Relaxed structures from a DFT study of one CO2 molecule in amorphous SiO2 of low density

They can include metastable forms, forms that only their symmetry keeps from distorting, and reference structures, such as a clean host or a free molecule. Many lattices were held, and may come from another functional. Learned potentials proposed many of the starting structures, and made any amorphous part.

A cell of the film with one added CO2 (1 C, 74 O and 36 Si atoms), relaxed in r2SCAN+rVV10:
111
Lattice="12.6219 -0.3229 -0.1743 -0.3247 11.9577 0.0603 -0.176 0.0617 12.094" pbc="T T T"
O 9.446 7.737 -0.015
Si 10.417 6.424 0.164
C 12.392 2.85 0.436
O 2.912 3.064 0.415
Si 9 9.164 0.647
O 9.647 5.124 0.746
O 4.26 0.3 0.769
O 8.857 0.601 1.028
O 4.888 4.699 1.024
Si 8.229 4.5 1.148
O 11.652 6.877 1.083
O 0.003 10.105 1.226
Si 1.377 10.944 1.168
O 12.482 3.674 1.26
Si 5.981 9.132 1.33
O 7.589 9.03 1.438
Si 3.604 3.89 1.618
O 10.062 9.6 1.769
O 2.69 10.213 1.842
O 8.405 3.05 1.854
O 1.444 0.323 2.029
O 7.609 5.618 2.143
O 5.283 7.868 2.063
O 5.389 10.464 2.064
Si 3.963 11.227 2.104
O 2.567 4.96 2.182
Si 8.947 1.584 2.314
Si 11.555 9.719 2.296
Si 12.324 7.02 2.534
O 1.311 7.19 2.63
O 10.473 1.733 2.846
O 4.043 2.864 2.789
O 11.963 8.448 3.181
O 11.702 11.01 3.245
Si 2.266 6.066 3.302
O 4.066 -0.009 3.465
Si 0.758 0.25 3.51
O 11.684 5.943 3.531
O 8.115 0.958 3.559
O 6.13 4.129 3.591
Si 7.11 5.385 3.647
Si 5.036 7.524 3.635
O 3.655 6.705 3.821
O 0.296 1.7 3.998
Si 5.055 3.055 4.034
Si 11.457 2.004 4.104
O 6.298 6.665 4.192
O 11.743 3.557 4.312
O 5.788 1.675 4.401
O 1.414 5.361 4.498
O 4.997 8.88 4.486
O 8.389 4.989 4.554
O 1.442 11.517 4.634
Si -0.198 5.297 4.746
Si 7.051 0.735 4.753
O 6.274 11.147 4.939
Si 2.99 11.857 4.975
O 4.277 3.564 5.359
O 10.817 1.457 5.51
Si 5.235 10.058 5.549
O 3.288 1.234 5.823
O 3.782 10.733 5.825
Si 8.43 4.586 6.113
O 12.128 5.439 6.083
O 7.554 1.211 6.233
O 9.671 3.634 6.474
O 7.091 3.764 6.512
Si 3.928 2.524 6.558
Si 10.649 2.38 6.835
O 8.461 5.985 6.909
O 5.807 9.456 6.919
Si 6.879 2.323 7.233
O 12.077 3.045 7.242
O 5.279 2.105 7.379
O 2.882 3.233 7.548
Si 12.306 4.642 7.473
O 10.067 1.594 8.125
O 1.186 5.201 8.165
Si 7.796 6.444 8.302
O 7.518 8.039 8.337
Si 6.119 8.87 8.377
O 11.196 5.19 8.489
O 6.369 5.695 8.503
Si 2.547 4.453 8.555
O 3.746 5.529 8.582
O 7.616 2.285 8.677
O 4.95 7.854 8.886
Si 5.024 6.266 9.21
Si 9.1 2.105 9.339
O 6.225 10.093 9.42
O 8.804 5.977 9.459
Si 10.136 5.091 9.687
O 9.674 3.533 9.908
O 2.343 3.846 10.037
O 9.036 1.003 10.524
O 3.18 1.412 10.551
O 4.073 11.092 10.587
O 5.182 6.008 10.81
Si 5.58 10.558 10.82
O 4.829 3.418 10.893
O 10.868 5.861 10.905
Si 3.269 2.947 10.989
Si 3.41 0.068 11.392
O 6.51 11.742 11.445
Si 8.426 0.009 11.654
O 12.111 2.088 11.708
Si 5.483 4.68 11.693
O 8.749 10.461 11.672
O 1.626 11.359 11.742
O 5.471 9.291 11.84
O 7.061 4.44 11.956

A cell of the film with one added CO2 (1 C, 74 O and 36 Si atoms), relaxed in r2SCAN+rVV10:
111
Lattice="12.6219 -0.3229 -0.1743 -0.3247 11.9577 0.0603 -0.176 0.0617 12.094" pbc="T T T"
O 9.44 7.748 -0.005
Si 10.409 6.434 0.165
O 2.935 3.036 0.405
Si 8.996 9.173 0.662
O 4.264 0.299 0.777
O 9.648 5.132 0.755
O 8.839 0.61 1.039
O 4.868 4.712 1.023
O 11.651 6.875 1.084
Si 8.229 4.51 1.159
O 0.001 10.113 1.229
Si 1.377 10.951 1.179
Si 5.985 9.131 1.343
O 7.593 9.038 1.462
Si 3.592 3.881 1.61
O 10.065 9.601 1.781
O 2.69 10.211 1.841
O 8.405 3.061 1.868
O 1.446 0.318 2.055
O 5.288 7.867 2.073
O 5.386 10.462 2.073
Si 3.961 11.225 2.11
O 2.522 4.927 2.167
O 7.612 5.631 2.152
Si 8.939 1.592 2.326
Si 11.558 9.72 2.303
Si 12.335 7.017 2.53
O 1.317 7.172 2.611
O 4.045 2.87 2.788
O 10.463 1.727 2.865
O 11.978 8.446 3.181
Si 2.264 6.046 3.293
O 11.703 11 3.266
O 4.057 -0.013 3.471
Si 0.755 0.246 3.53
O 11.697 5.945 3.535
O 8.102 0.965 3.569
O 6.139 4.127 3.59
Si 5.029 7.515 3.642
Si 7.11 5.391 3.655
O 3.667 6.662 3.795
O 0.29 1.69 4.029
Si 5.055 3.061 4.032
Si 11.449 1.999 4.118
O 6.296 6.667 4.205
O 11.74 3.557 4.302
O 5.774 1.675 4.407
O 1.417 5.337 4.491
O 4.965 8.868 4.498
O 8.391 4.994 4.561
Si -0.19 5.291 4.749
O 1.439 11.506 4.655
Si 7.036 0.732 4.758
O 6.259 11.142 4.934
Si 2.989 11.864 4.984
O 4.276 3.578 5.352
O 10.808 1.463 5.525
O 1.483 8.314 5.542
Si 5.221 10.053 5.553
O 3.277 1.248 5.818
O 3.778 10.745 5.841
C 0.587 8.888 6.031
Si 8.423 4.588 6.118
O 12.135 5.441 6.085
O 7.529 1.204 6.244
O 9.665 3.638 6.483
O 7.085 3.763 6.512
O -0.301 9.455 6.531
Si 3.916 2.543 6.552
Si 10.638 2.384 6.849
O 8.45 5.987 6.915
O 5.802 9.458 6.922
Si 6.862 2.326 7.237
O 12.064 3.052 7.256
O 5.259 2.124 7.384
O 2.862 3.261 7.526
Si 12.292 4.649 7.485
O 10.051 1.597 8.137
O 1.164 5.211 8.195
Si 7.777 6.445 8.304
O 7.508 8.041 8.344
Si 6.111 8.875 8.381
O 11.169 5.206 8.482
O 6.346 5.702 8.493
Si 2.534 4.463 8.558
O 3.725 5.548 8.592
O 7.598 2.29 8.683
O 4.938 7.866 8.894
Si 5.01 6.277 9.213
Si 9.082 2.113 9.346
O 6.221 10.098 9.425
O 8.774 5.97 9.467
Si 10.118 5.1 9.69
O 9.665 3.537 9.909
O 2.352 3.828 10.029
O 9.023 1.013 10.535
O 3.215 1.403 10.538
O 4.062 11.064 10.607
O 5.18 6.02 10.812
Si 5.578 10.55 10.83
O 4.843 3.43 10.886
O 10.849 5.886 10.897
Si 3.289 2.94 10.979
Si 3.414 0.067 11.4
O 6.497 11.744 11.451
Si 8.412 0.018 11.667
Si 5.478 4.693 11.699
O 8.742 10.472 11.689
O 1.618 11.384 11.754
O 5.488 9.283 11.851
O 7.056 4.455 11.972

A cell of the film with one added CO2 (1 C, 74 O and 36 Si atoms), relaxed in r2SCAN+rVV10:
111
Lattice="12.6219 -0.3229 -0.1743 -0.3247 11.9577 0.0603 -0.176 0.0617 12.094" pbc="T T T"
O 9.441 7.754 -0.015
Si 10.405 6.436 0.155
O 2.914 3.038 0.401
Si 8.994 9.179 0.646
O 9.633 5.136 0.735
O 4.252 0.301 0.764
O 8.832 0.613 1.024
O 4.841 4.722 1.016
Si 8.216 4.513 1.147
O 11.648 6.869 1.078
O -0.001 10.102 1.23
Si 1.372 10.944 1.169
Si 5.982 9.136 1.323
O 7.589 9.043 1.443
Si 3.565 3.89 1.604
O 10.057 9.619 1.764
O 2.688 10.21 1.831
O 8.393 3.063 1.855
O 1.441 0.316 2.038
O 5.288 7.87 2.049
O 7.605 5.634 2.143
O 5.384 10.468 2.052
Si 3.956 11.227 2.098
O 2.486 4.934 2.153
Si 8.93 1.595 2.312
Si 11.548 9.723 2.298
Si 12.316 7.024 2.53
O 1.304 7.198 2.632
O 4.022 2.885 2.786
O 10.453 1.736 2.855
O 11.942 8.445 3.18
Si 2.252 6.055 3.284
O 11.694 11.008 3.252
O 4.055 -0.014 3.461
Si 0.749 0.25 3.513
O 11.683 5.936 3.52
O 8.093 0.963 3.553
O 6.121 4.14 3.58
Si 7.101 5.397 3.645
Si 5.026 7.519 3.618
O 3.668 6.66 3.76
O 0.284 1.697 4.006
Si 5.042 3.071 4.023
Si 11.445 2.003 4.104
O 6.293 6.679 4.191
O 11.742 3.557 4.3
O 5.768 1.685 4.389
O 1.411 5.357 4.492
O 4.959 8.88 4.463
O 8.379 4.996 4.551
O 1.431 11.518 4.641
Si 7.025 0.737 4.743
Si -0.199 5.297 4.742
O 6.245 11.148 4.925
Si 2.979 11.863 4.972
O 4.269 3.579 5.351
O 10.807 1.463 5.513
Si 5.208 10.052 5.532
O 3.277 1.245 5.812
O 3.763 10.737 5.828
Si 8.414 4.589 6.108
O 12.125 5.447 6.078
O 7.524 1.208 6.227
O 2.611 7.752 6.417
Si 3.913 2.539 6.546
O 9.658 3.64 6.47
O 7.077 3.765 6.504
Si 10.634 2.387 6.835
O 8.439 5.987 6.907
O 5.786 9.445 6.899
Si 6.858 2.325 7.226
O 12.06 3.055 7.245
O 5.257 2.119 7.376
C 2.155 8.094 7.44
O 2.862 3.254 7.527
Si 12.284 4.653 7.473
O 10.049 1.6 8.123
O 1.163 5.215 8.171
Si 7.768 6.443 8.297
O 7.494 8.039 8.334
Si 6.098 8.874 8.362
O 11.165 5.207 8.474
O 6.336 5.7 8.491
O 1.696 8.439 8.456
Si 2.525 4.458 8.552
O 3.709 5.552 8.591
O 7.597 2.29 8.67
O 4.92 7.864 8.872
Si 5 6.276 9.208
Si 9.08 2.115 9.333
O 6.204 10.101 9.401
O 8.768 5.972 9.457
Si 10.113 5.103 9.682
O 9.66 3.54 9.898
O 2.329 3.829 10.024
O 9.023 1.016 10.522
O 3.196 1.405 10.532
O 4.055 11.072 10.591
O 5.167 6.028 10.808
Si 5.57 10.557 10.81
O 4.819 3.439 10.881
O 10.845 5.888 10.887
Si 3.267 2.941 10.976
Si 3.401 0.065 11.387
O 6.494 11.75 11.427
Si 8.407 0.021 11.651
Si 5.457 4.699 11.696
O 8.736 10.475 11.669
O 1.609 11.375 11.743
O 5.486 9.29 11.83
O 7.033 4.456 11.968

A cell of the film with one added CO2 (1 C, 74 O and 36 Si atoms), relaxed in r2SCAN+rVV10:
111
Lattice="12.6219 -0.3229 -0.1743 -0.3247 11.9577 0.0603 -0.176 0.0617 12.094" pbc="T T T"
O 9.443 7.745 -0.001
Si 10.411 6.429 0.172
O 2.916 3.046 0.418
Si 8.994 9.17 0.659
O 4.251 0.302 0.775
O 9.64 5.13 0.756
O 8.843 0.605 1.036
O 4.854 4.716 1.033
O 11.651 6.87 1.093
Si 8.223 4.506 1.161
O -0.01 10.115 1.226
Si 1.367 10.951 1.173
Si 5.976 9.131 1.335
O 7.584 9.036 1.45
Si 3.578 3.886 1.622
O 10.054 9.608 1.782
O 2.682 10.211 1.83
O 8.398 3.054 1.864
O 1.444 0.319 2.046
O 5.284 7.865 2.067
O 5.378 10.461 2.065
Si 3.952 11.225 2.108
O 2.509 4.934 2.183
O 7.609 5.624 2.159
Si 8.941 1.589 2.322
Si 11.548 9.728 2.303
Si 12.322 7.028 2.543
O 1.309 7.193 2.639
O 4.032 2.874 2.799
O 10.463 1.732 2.863
O 11.961 8.455 3.184
Si 2.256 6.057 3.304
O 11.695 11.014 3.255
O 4.054 -0.018 3.471
Si 0.755 0.25 3.523
O 11.685 5.947 3.54
O 8.104 0.959 3.563
O 6.13 4.125 3.598
Si 5.032 7.515 3.638
Si 7.107 5.384 3.66
O 3.659 6.678 3.803
O 0.294 1.696 4.021
Si 5.049 3.056 4.039
Si 11.454 2.002 4.112
O 6.293 6.663 4.205
O 11.747 3.559 4.298
O 5.774 1.671 4.402
O 1.411 5.37 4.515
O 4.975 8.87 4.491
O 8.386 4.988 4.568
O 1.435 11.51 4.646
Si 7.038 0.731 4.754
Si -0.202 5.299 4.758
O 6.264 11.141 4.936
Si 2.982 11.853 4.984
O 4.275 3.566 5.366
O 10.814 1.465 5.521
Si 5.226 10.052 5.551
O 3.283 1.235 5.824
O 3.777 10.732 5.834
Si 8.423 4.585 6.127
O 12.114 5.43 6.094
O 7.538 1.205 6.237
O 9.666 3.634 6.492
O 7.085 3.761 6.523
Si 3.92 2.524 6.562
Si 10.643 2.38 6.847
O 8.453 5.984 6.922
O 5.806 9.449 6.918
Si 6.869 2.317 7.239
O 12.07 3.043 7.267
O 5.268 2.107 7.388
O 2.869 3.237 7.544
Si 12.296 4.644 7.49
O 10.068 1.588 8.139
O 1.177 5.203 8.177
Si 7.786 6.443 8.314
O 7.511 8.039 8.35
Si 6.111 8.871 8.38
O 11.183 5.195 8.499
O 6.358 5.696 8.512
O 0.582 0.567 8.641
Si 2.542 4.457 8.556
O 3.738 5.535 8.581
O 7.611 2.276 8.68
O 4.941 7.858 8.892
Si 5.014 6.27 9.216
Si 9.093 2.105 9.348
O 6.214 10.097 9.421
O 8.79 5.973 9.472
C 0.215 1.18 9.564
Si 10.127 5.092 9.701
O 9.662 3.533 9.912
O 2.347 3.839 10.033
O 9.032 1 10.53
O 3.179 1.41 10.546
O -0.157 1.793 10.49
O 4.062 11.083 10.6
O 5.164 6.013 10.817
Si 5.574 10.555 10.825
O 4.829 3.422 10.906
O 10.856 5.878 10.909
Si 3.27 2.946 10.994
Si 3.405 0.07 11.398
O 6.501 11.742 11.449
Si 8.416 0.012 11.664
Si 5.465 4.69 11.71
O 8.744 10.465 11.681
O 1.608 11.379 11.744
O 5.474 9.287 11.844
O 7.043 4.455 11.978

A cell of the film with one added CO2 (1 C, 74 O and 36 Si atoms), relaxed in r2SCAN+rVV10:
111
Lattice="12.6219 -0.3229 -0.1743 -0.3247 11.9577 0.0603 -0.176 0.0617 12.094" pbc="T T T"
O 9.479 7.757 0.01
Si 10.441 6.436 0.184
O 2.939 3.057 0.443
Si 9.029 9.181 0.67
O 4.289 0.301 0.807
O 9.664 5.14 0.764
O 8.876 0.618 1.051
O 4.883 4.723 1.056
O 11.681 6.868 1.107
Si 8.252 4.513 1.183
Si 1.419 10.925 1.217
O 0.053 10.075 1.287
Si 6.02 9.144 1.362
O 7.628 9.039 1.475
Si 3.603 3.9 1.645
O 10.097 9.637 1.777
O 8.439 3.065 1.892
O 2.741 10.201 1.877
O 1.481 0.299 2.08
O 5.319 7.88 2.09
O 5.434 10.477 2.098
Si 4.002 11.23 2.142
O 2.538 4.956 2.2
O 7.64 5.634 2.179
Si 8.973 1.595 2.345
Si 11.581 9.714 2.336
Si 12.337 7.018 2.565
O 1.327 7.209 2.673
O 4.055 2.889 2.824
O 10.497 1.729 2.887
O 11.936 8.428 3.223
Si 2.284 6.074 3.326
O 11.736 10.994 3.297
O 4.093 -0.01 3.502
O 11.712 5.914 3.543
Si 0.792 0.235 3.557
O 8.134 0.963 3.582
O 6.161 4.137 3.617
Si 7.134 5.399 3.68
Si 5.06 7.534 3.659
O 3.685 6.7 3.823
O 0.325 1.681 4.047
Si 11.487 1.992 4.139
Si 5.079 3.068 4.059
O 6.318 6.676 4.225
O 11.793 3.544 4.334
O 5.806 1.682 4.418
O 1.446 5.374 4.536
O 5.006 8.891 4.509
O 8.412 5.01 4.591
O 1.476 11.507 4.684
Si 7.072 0.745 4.779
Si -0.166 5.291 4.777
O 6.3 11.156 4.976
Si 3.022 11.862 5.016
O 4.307 3.579 5.386
O 10.842 1.458 5.548
Si 5.263 10.061 5.582
O 3.313 1.248 5.849
O 3.818 10.747 5.872
Si 8.45 4.601 6.148
O 12.146 5.438 6.108
O 7.571 1.244 6.251
O 9.687 3.638 6.502
O 7.106 3.79 6.548
Si 3.949 2.541 6.584
Si 10.667 2.389 6.865
O 5.827 9.431 6.942
O 8.488 5.997 6.952
Si 6.895 2.343 7.259
O 12.091 3.054 7.279
O 5.296 2.124 7.411
O 8.617 10.731 7.448
Si 12.321 4.652 7.506
O 2.897 3.255 7.563
C 9.551 10.504 8.115
O 10.085 1.595 8.154
O 1.197 5.21 8.206
Si 7.81 6.444 8.344
O 7.546 8.043 8.393
Si 6.144 8.878 8.409
O 11.2 5.206 8.507
O 6.378 5.704 8.529
Si 2.563 4.464 8.586
O 3.756 5.547 8.619
O 7.636 2.303 8.703
O 10.484 10.276 8.78
O 4.974 7.867 8.927
Si 5.039 6.278 9.245
Si 9.116 2.116 9.364
O 6.247 10.107 9.447
O 8.807 5.963 9.504
Si 10.155 5.097 9.719
O 9.707 3.533 9.935
O 2.368 3.838 10.06
O 9.058 1.002 10.54
O 3.208 1.409 10.585
O 4.09 11.086 10.625
O 5.201 6.018 10.844
Si 5.603 10.567 10.849
O 4.851 3.427 10.928
O 10.889 5.882 10.923
Si 3.294 2.946 11.019
Si 3.433 0.067 11.432
O 6.523 11.762 11.467
Si 8.439 0.024 11.682
Si 5.493 4.692 11.733
O 8.757 10.473 11.689
O 1.651 11.356 11.79
O 5.515 9.302 11.873
O 7.07 4.448 12.004

A cell of the film with one added CO2 (1 C, 74 O and 36 Si atoms), relaxed in r2SCAN+rVV10:
111
Lattice="12.0063 -0.0987 -0.417 -0.0958 12.1549 0.129 -0.4126 0.1279 12.502" pbc="T T T"
O 10.194 1.206 -0.216
O 7.909 2.51 -0.088
Si 7.565 4.066 -0.046
O 1.879 4.341 0.008
Si 10.813 10.117 0.1
O 11.821 11.394 0.119
O 8.895 4.931 0.346
O 1.62 7.003 0.292
O 11.7 8.778 0.276
O 7.891 12.043 0.28
O 0.771 1.863 0.485
Si 0.588 3.474 0.5
Si 1.28 8.528 0.712
O 7.235 9.523 0.698
C 4.088 2.503 0.833
Si 7.125 7.913 0.772
O 6.44 4.287 1.105
O 9.69 10.312 1.25
Si 8.12 10.761 1.256
O 8.509 7.328 1.403
Si 9.106 5.847 1.679
O 5.865 7.518 1.716
O 3.769 2.832 1.909
O 0.203 3.982 1.965
O 10.657 5.95 2.085
O 1.806 8.685 2.232
Si 6.717 4.452 2.693
O 8.209 5.126 2.84
O 7.691 11.121 2.786
Si -0.022 5.224 2.958
O 1.24 6.225 3.027
Si 5.293 7.019 3.154
O 3.71 7.216 3.244
O 5.591 5.428 3.3
Si 2.142 7.541 3.337
O 6.724 2.983 3.359
O 8.556 1.081 4.011
O 11.75 4.446 3.978
Si 8.331 11.605 4.205
O 6.032 7.855 4.349
O 9.693 10.73 4.395
Si 7.523 2.234 4.546
O 8.657 8.245 4.491
O 11.304 8.584 4.68
O 1.801 8.075 4.824
Si 9.862 9.231 5.007
Si 7.354 7.576 5.236
O 8.314 3.375 5.35
Si 11.398 5.006 5.44
O 7.389 5.96 5.385
O 6.446 1.518 5.52
O 9.864 5.461 5.505
O 7.443 11.319 5.555
Si 0.55 7.965 5.846
Si 8.436 4.862 5.934
O 0.285 6.404 6.17
Si 6.513 0.098 6.294
O 4.988 11.504 6.31
O 11.605 3.811 6.479
O 9.767 9.323 6.624
O 7.396 8.196 6.754
O 3.269 9.574 7.125
O 2.556 12.129 7.191
O 0.88 8.646 7.278
Si 3.8 11.083 7.3
O 8.23 4.736 7.539
Si 8.814 8.417 7.556
O 6.931 0.422 7.843
O 1.349 2.205 7.815
O 9.516 6.979 7.834
O 10.793 1.669 7.882
Si -0.076 2.925 8.099
Si 2.223 8.85 8.146
Si 1.852 0.733 8.251
Si 8.764 5.788 8.642
O 2.847 7.445 8.672
Si 11.125 0.366 8.807
O 4.405 11.132 8.799
O 0.428 12.028 8.78
O 9.812 11.47 8.913
O 8.669 9.092 8.987
Si 6.96 0.335 9.473
O 2.901 0.906 9.489
O 0.003 3.765 9.469
O 7.619 6.503 9.508
O 1.962 9.745 9.499
O 9.754 4.998 9.608
O 5.065 6.553 9.785
Si 8.887 10.452 9.785
O 7.38 11.004 9.984
Si 11.207 4.587 10.098
Si 3.602 7.122 10.073
Si 4.034 12.097 10.052
O 5.533 0.697 10.179
O 11.437 0.853 10.315
O 8.032 1.281 10.267
Si 6.441 6.32 10.581
O 0.137 5.982 10.771
O 2.789 6.026 10.931
O 3.682 8.48 10.971
Si 2.683 9.758 10.979
O 6.531 4.781 11.092
O 9.612 10.177 11.189
O 3.518 11.124 11.237
O 11.006 3.82 11.508
Si 1.424 5.917 11.76
O 6.535 7.38 11.804
Si 11.285 0.863 11.916
Si 8.217 1.306 11.897
O 1.604 9.642 12.167
O 3.993 2.291 12.263

A cell of the film with one added CO2 (1 C, 74 O and 36 Si atoms), relaxed in r2SCAN+rVV10:
111
Lattice="12.0063 -0.0987 -0.417 -0.0958 12.1549 0.129 -0.4126 0.1279 12.502" pbc="T T T"
O 10.204 1.196 -0.258
O 7.931 2.514 -0.079
Si 7.592 4.072 -0.039
O 1.88 4.343 0.01
Si 10.817 10.118 0.104
O 11.833 11.386 0.12
O 1.63 7.001 0.299
O 11.697 8.772 0.273
O 7.9 12.046 0.281
O 8.923 4.932 0.358
O 0.779 1.861 0.473
Si 0.597 3.469 0.5
Si 1.277 8.525 0.713
O 7.251 9.524 0.699
Si 7.144 7.913 0.774
O 6.466 4.306 1.106
O 9.699 10.315 1.259
Si 8.131 10.766 1.257
O 8.528 7.329 1.409
Si 9.125 5.849 1.691
O 5.883 7.521 1.718
O 0.228 3.972 1.976
O 10.676 5.946 2.106
O 1.801 8.682 2.234
O 11.304 0.972 2.659
Si 6.732 4.461 2.692
O 7.691 11.124 2.786
O 8.223 5.132 2.852
Si -0.005 5.212 2.969
O 1.256 6.215 3.048
Si 5.303 7.025 3.153
O 3.719 7.224 3.241
O 5.599 5.432 3.3
Si 2.149 7.543 3.338
O 6.726 2.994 3.364
C 11.555 1.038 3.798
O 8.556 1.085 4.023
O 11.765 4.414 3.985
Si 8.319 11.606 4.207
O 6.039 7.859 4.351
O 9.692 10.745 4.403
O 8.662 8.256 4.495
Si 7.521 2.242 4.551
O 11.312 8.606 4.68
O 1.809 8.088 4.822
O 11.808 1.095 4.937
Si 9.866 9.242 5.014
Si 7.361 7.582 5.24
O 8.322 3.378 5.351
Si 11.404 5.004 5.439
O 7.397 5.967 5.391
O 6.444 1.527 5.523
O 9.871 5.465 5.486
O 7.432 11.321 5.555
Si 0.555 7.972 5.838
Si 8.447 4.868 5.932
O 0.289 6.408 6.14
Si 6.502 0.103 6.293
O 4.977 11.514 6.294
O 11.603 3.836 6.505
O 9.77 9.332 6.63
O 7.402 8.204 6.757
O 3.251 9.586 7.106
O 2.555 12.149 7.177
O 0.879 8.634 7.281
Si 3.788 11.092 7.282
O 8.252 4.738 7.537
Si 8.818 8.424 7.562
O 6.913 0.422 7.843
O 1.35 2.224 7.844
O 9.523 6.986 7.836
O 10.785 1.685 7.904
Si -0.082 2.936 8.116
Si 2.226 8.849 8.139
Si 1.839 0.738 8.241
Si 8.767 5.796 8.643
O 2.871 7.45 8.657
O 0.414 12.024 8.741
Si 11.126 0.367 8.803
O 4.4 11.126 8.78
O 9.802 11.481 8.919
O 8.67 9.099 8.993
Si 6.945 0.337 9.475
O 2.885 0.884 9.488
O -0.008 3.779 9.485
O 7.611 6.514 9.491
O 1.962 9.737 9.495
O 9.741 5.009 9.629
O 5.066 6.538 9.802
Si 8.882 10.46 9.791
O 7.372 11.008 9.987
Si 4.022 12.077 10.037
Si 11.196 4.596 10.117
Si 3.602 7.115 10.069
O 5.512 0.693 10.179
O 11.476 0.827 10.31
O 8.008 1.292 10.265
Si 6.452 6.32 10.584
O 0.121 5.995 10.789
O 2.77 6.023 10.909
O 3.678 8.469 10.972
Si 2.679 9.746 10.978
O 6.567 4.782 11.093
O 9.605 10.185 11.198
O 3.52 11.108 11.228
O 11.001 3.827 11.526
Si 1.42 5.916 11.763
O 6.554 7.381 11.805
Si 11.302 0.854 11.911
Si 8.224 1.308 11.892
O 1.6 9.637 12.165

A cell of the film with one added CO2 (1 C, 74 O and 36 Si atoms), relaxed in r2SCAN+rVV10:
111
Lattice="12.0063 -0.0987 -0.417 -0.0958 12.1549 0.129 -0.4126 0.1279 12.502" pbc="T T T"
O 10.178 1.179 -0.214
O 7.914 2.513 -0.074
Si 7.58 4.071 -0.048
O 1.823 4.347 -0.012
Si 10.803 10.114 0.088
O 11.818 11.385 0.104
O 8.912 4.936 0.337
O 1.623 7.01 0.276
O 11.688 8.773 0.265
O 7.867 12.043 0.282
O 0.742 1.861 0.492
Si 0.549 3.469 0.492
Si 1.269 8.531 0.699
O 7.224 9.524 0.684
Si 7.105 7.914 0.756
O 6.456 4.317 1.096
O 9.68 10.312 1.237
Si 8.109 10.758 1.25
O 8.491 7.33 1.384
Si 9.107 5.859 1.667
O 5.847 7.53 1.704
O 0.175 3.99 1.958
O 10.657 5.984 2.074
O 1.799 8.687 2.218
Si 6.726 4.469 2.683
O 8.223 5.132 2.834
O 7.69 11.111 2.786
Si -0.035 5.239 2.947
O 1.24 6.224 3.018
Si 5.288 7.029 3.145
O 3.705 7.22 3.239
O 5.595 5.44 3.287
Si 2.138 7.546 3.324
O 6.72 3 3.353
O 8.548 1.087 3.994
O 11.73 4.465 3.967
Si 8.324 11.61 4.201
O 6.03 7.868 4.335
O 9.692 10.747 4.407
Si 7.529 2.25 4.531
O 8.655 8.268 4.472
O 11.304 8.594 4.667
O 1.798 8.084 4.81
Si 9.864 9.241 5.002
Si 7.357 7.591 5.216
O 8.329 3.385 5.334
O 7.414 5.978 5.349
Si 11.411 5.009 5.443
O 6.457 1.547 5.525
O 9.879 5.455 5.554
O 7.433 11.338 5.553
Si 0.55 7.976 5.833
Si 8.431 4.871 5.927
O 0.293 6.414 6.161
Si 6.509 0.12 6.296
O 5.077 4.244 6.296
O 4.974 11.552 6.296
O 11.668 3.8 6.455
O 9.773 9.307 6.621
O 7.395 8.202 6.737
C 4.839 3.348 7.005
O 3.261 9.612 7.096
O 2.548 12.162 7.216
O 0.881 8.664 7.262
Si 3.794 11.118 7.291
O 8.175 4.741 7.526
Si 8.807 8.414 7.551
O 4.597 2.457 7.723
O 6.932 0.431 7.845
O 10.79 1.687 7.877
O 1.363 2.227 7.907
O 9.49 6.97 7.85
Si -0.077 2.945 8.116
Si 2.231 8.868 8.117
Si 1.844 0.733 8.296
Si 8.704 5.789 8.639
O 2.866 7.459 8.618
Si 11.109 0.377 8.801
O 4.418 11.139 8.783
O 0.405 12.028 8.772
O 9.791 11.487 8.905
O 8.657 9.102 8.975
Si 6.945 0.342 9.477
O -0.063 3.822 9.463
O 7.548 6.524 9.473
O 1.977 9.744 9.485
O 2.864 0.841 9.562
O 9.653 4.979 9.634
O 5.006 6.477 9.804
Si 8.873 10.46 9.776
Si 3.551 7.086 10.042
O 7.367 11.009 9.983
Si 11.118 4.594 10.117
Si 4.037 12.061 10.061
O 5.519 0.69 10.198
O 11.423 0.864 10.309
O 8.012 1.29 10.272
Si 6.404 6.306 10.577
O 0.014 6.008 10.818
O 2.668 5.999 10.833
O 3.641 8.419 10.972
Si 2.683 9.727 10.974
O 6.553 4.769 11.079
O 9.602 10.179 11.177
O 3.569 11.058 11.239
O 10.949 3.789 11.509
Si 1.351 5.918 11.739
O 6.501 7.376 11.79
Si 11.272 0.857 11.912
Si 8.203 1.303 11.903
O 1.589 9.645 12.15
